Relaxed structures from a DFT study of these cases:
- dicarbonyl(methylcyclopentadienyl)(nitrosyl)molybdenum adsorbed on a full inhibitor layer of acetic acid (bound by AcOH + OH* → C2H3O2* + H2O; 5.4 per nm²) on amorphous Al2O3 with 7.2 OH per nm²
- the reaction [C2H3O2]* + Mo(MeCp)(CO)2(NO) → [C2H3O2]Mo(MeCp)(CO)(NO)* + CO (Mo(MeCp)(CO)2(NO) = dicarbonyl(methylcyclopentadienyl)(nitrosyl)molybdenum) at a full inhibitor layer of acetic acid (bound by AcOH + OH* → C2H3O2* + H2O; 5.4 per nm²) on amorphous Al2O3 with 7.2 OH per nm²
- the reaction O-H* + Mo(MeCp)(CO)2(NO) → O-Mo(CO)2(NO)* + MeCpH (Mo(MeCp)(CO)2(NO) = dicarbonyl(methylcyclopentadienyl)(nitrosyl)molybdenum) at a full inhibitor layer of acetic acid (bound by AcOH + OH* → C2H3O2* + H2O; 5.4 per nm²) on amorphous Al2O3 with 7.2 OH per nm²
- dicarbonyl(methylcyclopentadienyl)(nitrosyl)molybdenum adsorbed on a full inhibitor layer of acetic acid (bound by AcOH + OH* → C2H3O2* + H2O; 5.4 per nm²), less one molecule per cell, on amorphous Al2O3 with 7.2 OH per nm²
- the reaction [C2H3O2]* + Mo(MeCp)(CO)2(NO) → [C2H3O2]Mo(MeCp)(CO)(NO)* + CO (Mo(MeCp)(CO)2(NO) = dicarbonyl(methylcyclopentadienyl)(nitrosyl)molybdenum) at a full inhibitor layer of acetic acid (bound by AcOH + OH* → C2H3O2* + H2O; 5.4 per nm²), less one molecule per cell, on amorphous Al2O3 with 7.2 OH per nm²
- the reaction O-H* + Mo(MeCp)(CO)2(NO) → O-Mo(CO)2(NO)* + MeCpH (Mo(MeCp)(CO)2(NO) = dicarbonyl(methylcyclopentadienyl)(nitrosyl)molybdenum) at a full inhibitor layer of acetic acid (bound by AcOH + OH* → C2H3O2* + H2O; 5.4 per nm²), less one molecule per cell, on amorphous Al2O3 with 7.2 OH per nm²
- the reaction Mo(MeCp)(CO)2(NO) → Mo(MeCp)(CO)(NO)* + CO (Mo(MeCp)(CO)2(NO) = dicarbonyl(methylcyclopentadienyl)(nitrosyl)molybdenum) at a full inhibitor layer of acetic acid (bound by AcOH + OH* → C2H3O2* + H2O; 5.4 per nm²), less one molecule per cell, on amorphous Al2O3 with 7.2 OH per nm²

They can include metastable forms and reference structures, such as a clean host or a free molecule. Learned potentials proposed many of the starting structures, and made any amorphous part.

A slab (Al36C20H33MoNO70), relaxed in r2SCAN+rVV10 with the first 52 atoms held:
161
Lattice="10.3634 0 0 -0.0736 10.699 0 0 0 30" pbc="T T F"
H 0.559 4.656 6
H 9.607 0.713 6.199
H 5.632 10.403 6.731
O 0.467 5.129 6.829
O 9.748 10.666 6.761
H 9.216 6.821 7.071
O 5.081 10.394 7.52
H 5.85 3.325 7.611
H 1.074 0.032 7.696
O 8.667 6.339 7.703
O 9.895 2.857 7.856
O 7.309 9.059 7.923
O 7.394 1.112 8.008
O 5.21 2.731 8.013
O 2.407 3.369 8.13
Al 9.449 4.684 8.081
Al 1.776 5.05 8.104
O 2.843 6.349 8.106
Al 8.641 10.293 8.097
O 1.708 0.529 8.281
Al 1.059 2.227 8.485
Al 5.694 1.061 8.626
O 7.882 4.029 8.639
O 9.609 8.793 8.656
Al 8.473 2.212 8.85
Al 5.698 9.097 8.78
Al 8.071 7.672 8.858
O 3.776 9.044 9.201
Al 3.864 3.176 9.336
O 0.419 4.942 9.326
O 9.387 0.712 9.424
Al 3.141 7.388 9.432
O 4.031 1.361 9.509
O 6.329 7.542 9.528
Al 2.936 10.63 9.5
O 5.972 10.427 9.972
Al 6.879 4.149 10.114
O 0.801 2.328 10.245
O 5.134 4.168 10.174
Al 10.305 8.272 10.16
O 1.593 7.613 10.329
O 9.011 7.104 10.36
O 7.605 2.534 10.503
O 2.728 4.054 10.619
Al 0.226 0.58 10.739
O 4.096 6.629 10.674
Al 0.954 4.024 10.781
O 1.936 10.629 10.955
O 7.274 5.504 11.122
Al 5.875 6.843 11.183
O 9.971 9.604 11.252
Al 4.009 4.947 11.604
Al 5.902 10.143 11.622
Al 8.89 5.903 11.666
O 10.037 4.527 11.905
Al 8.079 1.895 12.083
Al 2.007 7.327 12.116
O 6.417 8.495 12.119
O 9.744 1.281 12.238
O 6.916 0.637 12.519
O 2.436 5.671 12.554
O 5.282 5.943 12.63
O 4.465 10.624 12.559
Al 2.584 10.475 12.681
O 0.35 7.515 12.773
O 4.423 3.643 12.895
Al 10.079 9.158 12.931
O 2.904 8.614 13.021
O 7.713 3.25 13.149
O 2.357 1.486 13.32
O 8.596 5.94 13.408
O 0.897 10.257 13.558
Al 0.46 1.278 13.718
Al 6.063 3.558 13.697
Al 9.479 4.317 13.778
Al 5.657 0.478 13.912
Al 6.951 8.603 13.853
O 8.728 8.601 13.941
Al 3.56 2.529 14.069
O 0.155 2.927 14.232
Al 2.13 5.391 14.282
Al 5.099 6.175 14.345
Al 9.69 6.968 14.429
O 5.336 2.081 14.47
O 0.43 5.537 14.602
O 5.487 7.886 14.574
Al 3.668 8.351 14.651
O 6.801 10.166 14.749
O 3.416 6.513 14.83
O 6.121 4.865 14.933
O 2.732 3.847 14.97
O 4.152 10.248 15.044
O 9.558 0.911 15.267
O 8.701 4.009 15.498
O 0.42 8.026 15.535
H 2.117 3.524 15.684
O 8.364 6.722 15.823
Al 8.127 10.657 15.808
O 3.335 1.391 15.896
Al 9.769 2.635 15.901
Al 7.524 5.159 16.014
O 2.486 8.638 16.017
C 3.862 0.297 16.084
H 8.233 7.515 16.373
C 1.34 8.203 16.357
O 0.986 2.885 16.743
O 7.246 1.071 16.883
O 8.317 9.254 16.924
O 5.495 6.561 17.103
C 4.207 10.539 17.436
H 5.355 0.05 17.479
H 1.334 0.359 17.468
O 8.856 2.433 17.571
H 4.069 9.469 17.568
C 7.747 1.878 17.745
O 6.847 4.892 17.654
C 1.598 2.436 17.823
C 1.144 7.915 17.81
C 5.785 5.636 17.864
O 9.855 5.19 18.006
H 1.734 7.023 18.047
H 0.103 7.717 18.04
H 3.784 0.419 18.209
C 8.358 9.34 18.25
C 1.177 1.07 18.283
O 2.469 3.081 18.38
H 1.53 8.733 18.418
H 0.111 1.042 18.501
H 8.273 7.196 18.534
H 5.929 2.393 18.699
H 4.157 4.59 18.695
O 8.718 10.341 18.841
H 6.793 8.065 18.877
C 6.954 2.144 18.977
C 4.938 5.276 19.042
C 7.882 8.114 18.973
H 1.739 0.761 19.162
N 9.884 5.04 19.166
H 4.449 6.167 19.434
H 7.396 2.956 19.547
H 6.936 1.226 19.567
H 5.517 4.783 19.818
H 8.152 8.177 20.023
H 1.948 2.868 20.545
H 9.846 1.766 20.615
Mo 9.998 4.813 20.966
C 0.41 6.615 21.159
C 10.247 2.477 21.322
C 1.192 3.045 21.298
C 8.203 5.564 21.283
O 0.914 7.645 21.284
O 7.144 5.959 21.514
H 3.188 4.873 21.934
C 9.561 3.016 22.437
C 1.32 3.929 22.401
H 8.551 2.779 22.736
C 2.561 4.659 22.8
C 0.079 3.916 23.107
H 2.332 5.6 23.3
H 3.148 4.049 23.493
H 10.225 4.468 24.009

A slab (Al36C20H33MoNO70), relaxed in r2SCAN+rVV10 with the first 52 atoms held:
161
Lattice="10.3634 0 0 -0.0736 10.699 0 0 0 30" pbc="T T F"
H 0.559 4.656 6
H 9.607 0.713 6.199
H 5.632 10.403 6.731
O 0.467 5.129 6.829
O 9.748 10.666 6.761
H 9.216 6.821 7.071
O 5.081 10.394 7.52
H 5.85 3.325 7.611
H 1.074 0.032 7.696
O 8.667 6.339 7.703
O 9.895 2.857 7.856
O 7.309 9.059 7.923
O 7.394 1.112 8.008
O 5.21 2.731 8.013
O 2.407 3.369 8.13
Al 9.449 4.684 8.081
Al 1.776 5.05 8.104
O 2.843 6.349 8.106
Al 8.641 10.293 8.097
O 1.708 0.529 8.281
Al 1.059 2.227 8.485
Al 5.694 1.061 8.626
O 7.882 4.029 8.639
O 9.609 8.793 8.656
Al 8.473 2.212 8.85
Al 5.698 9.097 8.78
Al 8.071 7.672 8.858
O 3.776 9.044 9.201
Al 3.864 3.176 9.336
O 0.419 4.942 9.326
O 9.387 0.712 9.424
Al 3.141 7.388 9.432
O 4.031 1.361 9.509
O 6.329 7.542 9.528
Al 2.936 10.63 9.5
O 5.972 10.427 9.972
Al 6.879 4.149 10.114
O 0.801 2.328 10.245
O 5.134 4.168 10.174
Al 10.305 8.272 10.16
O 1.593 7.613 10.329
O 9.011 7.104 10.36
O 7.605 2.534 10.503
O 2.728 4.054 10.619
Al 0.226 0.58 10.739
O 4.096 6.629 10.674
Al 0.954 4.024 10.781
O 1.936 10.629 10.955
O 7.274 5.504 11.122
Al 5.875 6.843 11.183
O 9.971 9.604 11.252
Al 4.009 4.947 11.604
Al 5.895 10.151 11.627
Al 8.891 5.903 11.665
O 10.039 4.526 11.906
Al 8.074 1.897 12.084
Al 2.008 7.333 12.114
O 6.404 8.496 12.119
O 9.74 1.284 12.238
O 6.908 0.646 12.521
O 2.438 5.676 12.547
O 5.285 5.941 12.629
O 4.463 10.624 12.583
Al 2.577 10.48 12.682
O 0.354 7.512 12.771
O 4.425 3.647 12.903
Al 10.079 9.154 12.931
O 2.907 8.616 13.024
O 7.711 3.26 13.143
O 2.352 1.487 13.315
O 8.595 5.941 13.405
O 0.892 10.259 13.556
Al 0.447 1.278 13.726
Al 6.066 3.566 13.706
Al 9.468 4.313 13.776
Al 6.948 8.595 13.848
Al 5.66 0.481 13.932
O 8.724 8.593 13.93
Al 3.565 2.519 14.072
O 0.148 2.926 14.245
Al 2.121 5.389 14.266
Al 5.089 6.172 14.338
Al 9.685 6.966 14.433
O 5.349 2.09 14.478
O 0.427 5.535 14.607
O 5.483 7.88 14.585
Al 3.67 8.353 14.654
O 6.807 10.154 14.737
O 3.412 6.502 14.835
O 2.708 3.839 14.948
O 6.102 4.873 14.958
O 4.16 10.273 15.096
O 9.554 0.923 15.271
O 8.668 4.012 15.48
O 0.414 8.031 15.525
H 2.063 3.477 15.611
O 8.364 6.72 15.822
Al 8.139 10.631 15.8
O 3.311 1.442 15.861
Al 9.73 2.656 15.916
Al 7.519 5.167 16.022
O 2.482 8.634 15.988
C 3.769 0.322 16.088
C 1.357 8.151 16.335
H 8.237 7.523 16.365
O 0.895 3.107 16.795
O 7.216 0.961 16.914
O 8.348 9.194 16.87
O 5.504 6.596 17.263
O 8.797 2.388 17.543
H 2.946 4.945 17.492
C 3.836 10.544 17.496
H 4.265 9.548 17.559
C 7.706 1.812 17.737
C 1.043 4.017 17.744
O 6.959 4.971 17.704
C 1.195 7.78 17.769
H 0.501 6.947 17.877
H 4.554 0.564 18.007
C 5.986 5.782 18.047
H 2.863 10.572 17.988
H 3.047 3.289 18.086
C 8.677 9.324 18.146
C 2.479 4.216 18.163
O 0.13 4.672 18.214
H 2.163 7.532 18.201
H 0.806 8.646 18.311
H 8.593 7.2 18.537
H 5.911 2.444 18.634
O 9.205 10.331 18.585
C 6.899 2.108 18.951
C 8.308 8.146 19.003
H 7.22 8.137 19.112
H 2.524 4.614 19.175
H 6.759 1.188 19.521
C 5.527 5.641 19.468
H 7.366 2.876 19.559
H 5.098 4.648 19.617
H 9.718 2.302 19.71
H 4.787 6.4 19.71
H 8.774 8.23 19.981
H 6.385 5.716 20.139
O 4.19 2.461 20.469
H 0.614 4.462 20.637
O 1.549 9.575 20.626
C 9.924 2.51 20.75
H 8.811 10.63 20.861
N 3.156 2.191 20.966
C 1.551 10.645 21.053
C 0.238 3.657 21.25
C 8.729 0.446 21.809
Mo 1.575 1.792 21.753
H 7.666 0.689 21.893
C 9.538 1.701 21.865
H 8.905 10.473 22.63
C 0.298 3.558 22.665
C 10.005 2.346 23.036
H 0.736 4.275 23.342
C 2.5 1.195 23.393
H 9.878 1.979 24.044
O 3.018 0.884 24.372

A slab (Al36C20H33MoNO70), relaxed in r2SCAN+rVV10 with the first 52 atoms held:
161
Lattice="10.3634 0 0 -0.0736 10.699 0 0 0 30" pbc="T T F"
H 0.559 4.656 6
H 9.607 0.713 6.199
H 5.632 10.403 6.731
O 0.467 5.129 6.829
O 9.748 10.666 6.761
H 9.216 6.821 7.071
O 5.081 10.394 7.52
H 5.85 3.325 7.611
H 1.074 0.032 7.696
O 8.667 6.339 7.703
O 9.895 2.857 7.856
O 7.309 9.059 7.923
O 7.394 1.112 8.008
O 5.21 2.731 8.013
O 2.407 3.369 8.13
Al 9.449 4.684 8.081
Al 1.776 5.05 8.104
O 2.843 6.349 8.106
Al 8.641 10.293 8.097
O 1.708 0.529 8.281
Al 1.059 2.227 8.485
Al 5.694 1.061 8.626
O 7.882 4.029 8.639
O 9.609 8.793 8.656
Al 8.473 2.212 8.85
Al 5.698 9.097 8.78
Al 8.071 7.672 8.858
O 3.776 9.044 9.201
Al 3.864 3.176 9.336
O 0.419 4.942 9.326
O 9.387 0.712 9.424
Al 3.141 7.388 9.432
O 4.031 1.361 9.509
O 6.329 7.542 9.528
Al 2.936 10.63 9.5
O 5.972 10.427 9.972
Al 6.879 4.149 10.114
O 0.801 2.328 10.245
O 5.134 4.168 10.174
Al 10.305 8.272 10.16
O 1.593 7.613 10.329
O 9.011 7.104 10.36
O 7.605 2.534 10.503
O 2.728 4.054 10.619
Al 0.226 0.58 10.739
O 4.096 6.629 10.674
Al 0.954 4.024 10.781
O 1.936 10.629 10.955
O 7.274 5.504 11.122
Al 5.875 6.843 11.183
O 9.971 9.604 11.252
Al 4.009 4.947 11.604
Al 5.898 10.145 11.621
Al 8.891 5.905 11.67
O 10.037 4.525 11.905
Al 8.075 1.892 12.084
Al 2.002 7.322 12.114
O 6.414 8.497 12.119
O 9.74 1.279 12.239
O 6.906 0.64 12.522
O 2.438 5.669 12.558
O 5.282 5.942 12.629
O 4.459 10.623 12.553
Al 2.581 10.47 12.683
O 0.34 7.505 12.759
O 4.428 3.641 12.891
Al 10.075 9.15 12.929
O 2.898 8.607 13.021
O 7.71 3.244 13.155
O 2.357 1.477 13.334
O 8.593 5.934 13.413
O 0.892 10.252 13.555
Al 0.453 1.27 13.722
Al 6.062 3.552 13.705
Al 9.479 4.312 13.779
Al 5.643 0.475 13.915
Al 6.949 8.61 13.851
O 8.723 8.592 13.94
Al 3.558 2.533 14.058
O 0.154 2.921 14.232
Al 2.134 5.389 14.286
Al 5.104 6.173 14.342
Al 9.692 6.961 14.431
O 5.319 2.077 14.48
O 0.433 5.532 14.6
O 5.492 7.883 14.576
Al 3.668 8.347 14.647
O 3.423 6.509 14.834
O 6.798 10.172 14.751
O 6.121 4.863 14.939
O 2.734 3.84 14.966
O 4.145 10.241 15.021
O 9.556 0.909 15.274
O 8.704 4.006 15.502
O 0.449 8.035 15.488
H 2.107 3.52 15.675
O 8.398 6.707 15.846
Al 8.12 10.658 15.818
Al 9.774 2.635 15.903
O 3.324 1.339 15.963
Al 7.527 5.158 16.018
O 2.501 8.638 16.03
C 3.86 0.245 16.099
C 1.338 8.228 16.34
H 8.231 7.514 16.367
O 0.992 2.923 16.729
O 7.253 1.056 16.924
O 8.311 9.235 16.909
O 5.587 6.589 17.114
H 4.537 9.383 17.379
C 4.203 10.416 17.431
O 8.878 2.423 17.572
H 5.112 0.347 17.748
H 1.247 0.527 17.7
O 6.871 4.872 17.668
C 7.778 1.862 17.772
C 1.063 8.024 17.794
C 1.606 2.618 17.857
C 5.849 5.664 17.887
H 0.156 7.445 17.93
O 9.878 5.139 18.109
C 8.424 9.333 18.229
H 3.4 10.527 18.155
O 2.447 3.352 18.345
H 1.911 7.518 18.258
H 0.947 8.994 18.284
C 1.218 1.303 18.468
H 8.298 7.203 18.567
H 0.187 1.339 18.812
H 6 2.401 18.787
H 4.198 4.702 18.768
O 8.865 10.323 18.782
H 6.838 8.107 18.906
C 7.026 2.121 19.031
C 7.928 8.139 18.99
C 5.011 5.364 19.087
H 1.877 1.05 19.296
N 9.944 5.089 19.275
H 4.565 6.282 19.466
H 7.004 1.193 19.607
H 7.501 2.913 19.603
H 5.587 4.866 19.865
H 8.215 8.22 20.034
H 2.155 3.186 20.588
H 10.161 1.941 21.019
Mo 10.137 5.012 21.081
C 0.383 6.887 21.119
O 0.791 7.965 21.159
C 1.47 3.382 21.403
C 8.286 5.61 21.411
C 0.214 2.74 21.615
O 7.202 5.929 21.645
H 3.41 5.348 21.683
C 1.646 4.37 22.407
C 2.868 5.203 22.617
C 9.97 3.337 22.746
H 2.623 6.182 23.03
H 9.012 3.07 23.166
C 0.482 4.345 23.238
H 3.543 4.707 23.319
H 0.317 4.965 24.107

A slab (Al36C12H26O67), relaxed in r2SCAN+rVV10 with the first 52 atoms held:
141
Lattice="10.3634 0 0 -0.0736 10.699 0 0 0 27.5" pbc="T T F"
H 0.559 4.656 6
H 9.607 0.713 6.199
H 5.632 10.403 6.731
O 0.467 5.129 6.829
O 9.748 10.666 6.761
H 9.216 6.821 7.071
O 5.081 10.394 7.52
H 5.85 3.325 7.611
H 1.074 0.032 7.696
O 8.667 6.339 7.703
O 9.895 2.857 7.856
O 7.309 9.059 7.923
O 7.394 1.112 8.008
O 5.21 2.731 8.013
O 2.407 3.369 8.13
Al 9.449 4.684 8.081
Al 1.776 5.05 8.104
O 2.843 6.349 8.106
Al 8.641 10.293 8.097
O 1.708 0.529 8.281
Al 1.059 2.227 8.485
Al 5.694 1.061 8.626
O 7.882 4.029 8.639
O 9.609 8.793 8.656
Al 8.473 2.212 8.85
Al 5.698 9.097 8.78
Al 8.071 7.672 8.858
O 3.776 9.044 9.201
Al 3.864 3.176 9.336
O 0.419 4.942 9.326
O 9.387 0.712 9.424
Al 3.141 7.388 9.432
O 4.031 1.361 9.509
O 6.329 7.542 9.528
Al 2.936 10.63 9.5
O 5.972 10.427 9.972
Al 6.879 4.149 10.114
O 0.801 2.328 10.245
O 5.134 4.168 10.174
Al 10.305 8.272 10.16
O 1.593 7.613 10.329
O 9.011 7.104 10.36
O 7.605 2.534 10.503
O 2.728 4.054 10.619
Al 0.226 0.58 10.739
O 4.096 6.629 10.674
Al 0.954 4.024 10.781
O 1.936 10.629 10.955
O 7.274 5.504 11.122
Al 5.875 6.843 11.183
O 9.971 9.604 11.252
Al 4.009 4.947 11.604
Al 5.892 10.151 11.624
Al 8.89 5.903 11.668
O 10.038 4.525 11.906
Al 8.074 1.895 12.084
Al 2.004 7.331 12.117
O 6.403 8.5 12.12
O 9.738 1.284 12.236
O 6.905 0.643 12.523
O 2.441 5.675 12.549
O 5.286 5.941 12.627
O 4.46 10.623 12.575
Al 2.576 10.476 12.684
O 0.342 7.507 12.76
O 4.427 3.64 12.895
Al 10.075 9.151 12.932
O 2.897 8.613 13.039
O 7.709 3.248 13.156
O 2.354 1.485 13.319
O 8.592 5.932 13.411
O 0.889 10.261 13.545
Al 0.452 1.278 13.718
Al 6.06 3.556 13.705
Al 9.48 4.312 13.78
Al 6.942 8.616 13.848
Al 5.651 0.483 13.926
O 8.715 8.587 13.934
Al 3.555 2.528 14.071
O 0.161 2.927 14.234
Al 2.136 5.385 14.271
Al 5.099 6.176 14.334
Al 9.687 6.959 14.426
O 5.329 2.084 14.487
O 0.439 5.538 14.598
O 5.493 7.884 14.588
Al 3.672 8.358 14.669
O 3.423 6.509 14.83
O 6.803 10.175 14.755
O 6.113 4.869 14.943
O 2.729 3.847 14.954
O 4.143 10.252 15.069
O 9.559 0.922 15.264
O 0.45 8.069 15.446
O 8.705 4.011 15.504
H 2.096 3.542 15.666
Al 8.149 10.638 15.81
O 3.295 1.394 15.902
Al 9.78 2.643 15.907
O 8.431 6.682 15.867
Al 7.518 5.156 16.018
C 3.797 0.291 16.097
O 2.495 8.593 16.053
H 8.225 7.509 16.346
C 1.388 7.997 16.269
O 0.972 3.032 16.742
O 8.351 9.182 16.851
O 7.305 0.976 16.99
O 5.725 6.577 17.167
C 1.255 7.218 17.534
H 4.254 9.448 17.508
C 4.027 10.509 17.475
O 8.891 2.421 17.571
H 2.072 6.493 17.591
H 0.303 6.696 17.572
O 6.953 4.82 17.696
H 4.988 0.371 17.785
C 7.831 1.806 17.812
C 1.579 3.046 17.917
C 5.981 5.661 17.955
H 3.284 0.063 18.149
C 8.718 9.278 18.121
O 2.433 3.877 18.169
H 0.89 1.056 18.415
H 1.357 7.896 18.385
H 8.58 7.165 18.523
O 9.312 10.245 18.561
C 1.177 1.985 18.903
H 6.089 2.322 18.892
H 4.388 4.734 18.971
H 7.203 8.115 19.036
C 8.295 8.115 18.975
C 7.117 2.025 19.102
C 5.203 5.427 19.208
H 0.295 2.329 19.447
H 7.095 1.08 19.649
H 1.984 1.831 19.618
H 4.754 6.357 19.551
H 7.609 2.794 19.689
H 5.825 4.983 19.983
H 8.724 8.204 19.969

A slab (Al36C12H26O67), relaxed in r2SCAN+rVV10 with the first 52 atoms held:
141
Lattice="10.3634 0 0 -0.0736 10.699 0 0 0 27.5" pbc="T T F"
H 0.559 4.656 6
H 9.607 0.713 6.199
H 5.632 10.403 6.731
O 0.467 5.129 6.829
O 9.748 10.666 6.761
H 9.216 6.821 7.071
O 5.081 10.394 7.52
H 5.85 3.325 7.611
H 1.074 0.032 7.696
O 8.667 6.339 7.703
O 9.895 2.857 7.856
O 7.309 9.059 7.923
O 7.394 1.112 8.008
O 5.21 2.731 8.013
O 2.407 3.369 8.13
Al 9.449 4.684 8.081
Al 1.776 5.05 8.104
O 2.843 6.349 8.106
Al 8.641 10.293 8.097
O 1.708 0.529 8.281
Al 1.059 2.227 8.485
Al 5.694 1.061 8.626
O 7.882 4.029 8.639
O 9.609 8.793 8.656
Al 8.473 2.212 8.85
Al 5.698 9.097 8.78
Al 8.071 7.672 8.858
O 3.776 9.044 9.201
Al 3.864 3.176 9.336
O 0.419 4.942 9.326
O 9.387 0.712 9.424
Al 3.141 7.388 9.432
O 4.031 1.361 9.509
O 6.329 7.542 9.528
Al 2.936 10.63 9.5
O 5.972 10.427 9.972
Al 6.879 4.149 10.114
O 0.801 2.328 10.245
O 5.134 4.168 10.174
Al 10.305 8.272 10.16
O 1.593 7.613 10.329
O 9.011 7.104 10.36
O 7.605 2.534 10.503
O 2.728 4.054 10.619
Al 0.226 0.58 10.739
O 4.096 6.629 10.674
Al 0.954 4.024 10.781
O 1.936 10.629 10.955
O 7.274 5.504 11.122
Al 5.875 6.843 11.183
O 9.971 9.604 11.252
Al 4.009 4.947 11.604
Al 5.891 10.151 11.624
Al 8.891 5.905 11.669
O 10.038 4.527 11.906
Al 8.073 1.896 12.085
Al 2.003 7.331 12.116
O 6.403 8.5 12.12
O 9.737 1.285 12.235
O 6.905 0.643 12.524
O 2.442 5.676 12.549
O 5.285 5.942 12.627
O 4.459 10.62 12.575
Al 2.575 10.474 12.685
O 0.339 7.504 12.755
O 4.428 3.641 12.895
Al 10.074 9.149 12.931
O 2.895 8.611 13.042
O 7.708 3.248 13.156
O 2.355 1.483 13.319
O 8.59 5.932 13.413
O 0.888 10.26 13.543
Al 0.451 1.276 13.717
Al 6.06 3.555 13.706
Al 9.481 4.312 13.78
Al 6.941 8.615 13.849
Al 5.649 0.482 13.927
O 8.714 8.586 13.936
Al 3.555 2.528 14.069
O 0.159 2.925 14.233
Al 2.135 5.385 14.271
Al 5.098 6.175 14.334
Al 9.686 6.957 14.428
O 5.329 2.083 14.487
O 0.437 5.536 14.597
O 5.491 7.883 14.589
Al 3.67 8.355 14.673
O 3.423 6.507 14.833
O 6.8 10.174 14.757
O 2.727 3.846 14.949
O 6.114 4.869 14.945
O 4.139 10.254 15.072
O 9.557 0.919 15.262
O 0.459 8.065 15.437
O 8.705 4.009 15.504
H 2.093 3.54 15.662
Al 8.147 10.637 15.81
O 3.295 1.399 15.901
Al 9.779 2.641 15.906
O 8.437 6.682 15.871
Al 7.52 5.155 16.018
C 3.788 0.292 16.096
O 2.5 8.588 16.064
H 8.226 7.51 16.345
C 1.387 8 16.273
O 0.973 3.032 16.737
O 8.352 9.181 16.851
O 7.305 0.972 16.994
O 5.739 6.582 17.168
C 1.237 7.233 17.543
H 4.373 9.491 17.499
C 3.977 10.502 17.482
O 8.897 2.414 17.57
H 2.021 6.471 17.587
H 0.264 6.753 17.596
O 6.956 4.818 17.698
C 7.837 1.8 17.815
H 4.781 0.493 17.912
C 1.58 3.064 17.912
C 5.991 5.666 17.957
C 8.724 9.28 18.119
H 3.064 10.569 18.075
O 2.43 3.904 18.152
H 0.855 1.093 18.442
H 1.385 7.905 18.392
H 8.554 7.171 18.534
O 9.333 10.241 18.551
C 1.185 2.016 18.914
H 6.109 2.344 18.902
H 4.399 4.748 18.984
H 7.195 8.146 19.046
C 8.286 8.129 18.982
C 7.13 2.018 19.109
C 5.215 5.442 19.214
H 0.335 2.39 19.489
H 7.085 1.068 19.644
H 2.012 1.844 19.6
H 4.77 6.375 19.552
H 7.64 2.769 19.705
H 5.84 5.002 19.99
H 8.72 8.216 19.974
